Relaxed point defects in TaNi6Al (P63/mmc)

Each is one defect in a periodic cell, named by the atoms that it adds and removes. Nearby atoms may have rearranged, and its site needn't be the most stable one. Unless it was free, the lattice is the bulk crystal's, which may come from another functional.

One interstitial Ga atom (Al8GaNi48Ta8), relaxed in r2SCAN with the lattice free:
65
Lattice="5.1143 0.0091 8.3184 5.1193 -0.0013 -8.3215 -5.11 8.8594 0.0071" pbc="T T T"
Ni 3.843 2.208 -8.293
Ta 2.547 4.439 -8.273
Ni 2.55 2.885 -6.258
Ni 1.214 5.188 -6.255
Ni 3.774 0.757 -6.233
Ni -0.009 7.306 -6.227
Ni 1.412 2.171 -4.193
Ni 3.777 2.197 -4.172
Ta 2.568 4.434 -4.189
Ni 0.031 4.574 -4.182
Ni 1.238 6.602 -4.17
Ni 2.533 8.522 -4.065
Ta -0.025 8.844 -4.149
Ni 6.084 2.36 -4.025
Al 2.569 1.463 -2.087
Ni 5.095 1.522 -2.052
Ni 1.191 3.638 -2.128
Ni 3.905 3.652 -2.12
Al 5.118 5.904 -2.066
Ni 2.566 5.992 -2.131
Ni -1.338 8.077 -2.094
Ni 1.328 8.08 -2.069
Ni 3.812 8.089 -2.066
Al 7.682 1.488 -2.038
Ni 6.356 3.691 -2.043
Al 0.006 5.923 -2.05
Ta 2.559 4.476 -0.136
Ni -2.582 8.848 -0.055
Ta 0.041 8.827 -0.076
Ni 1.276 2.207 -0.027
Ni 3.828 2.211 -0.03
Ni 6.383 2.216 0.009
Ni 0.028 4.431 0.035
Ni 5.1 4.419 0.008
Ni -1.278 6.644 0.001
Ni 1.294 6.647 0.002
Ni 3.834 6.645 -0.002
Ni 6.385 6.639 -0.01
Ta 5.106 8.827 0.019
Ni 2.569 8.86 0.002
Ni 3.873 0.592 1.864
Ni 2.474 3.09 1.854
Ni 1.266 0.728 2.026
Ni 6.435 0.758 2.068
Al 5.101 2.95 2.091
Al -0.042 2.964 2.076
Ni -1.22 5.2 2.076
Ni 1.236 5.221 2.086
Ni 3.869 5.202 2.071
Al -2.576 7.325 2.05
Ni 0.017 7.31 2.081
Al 2.557 7.385 2.079
Ga 2.81 1.646 3.461
Ni -1.23 6.607 4.149
Ta 5.128 0.01 4.162
Ni -0.011 4.494 4.157
Ta 2.569 4.452 4.178
Ni 1.283 6.65 4.16
Ni 3.816 6.659 4.161
Ni 2.555 8.841 4.156
Ni 4.355 2.532 4.565
Ni 2.548 5.975 6.24
Ni 1.322 8.077 6.223
Ni 5.169 1.459 6.359
Ni 3.86 3.763 6.385
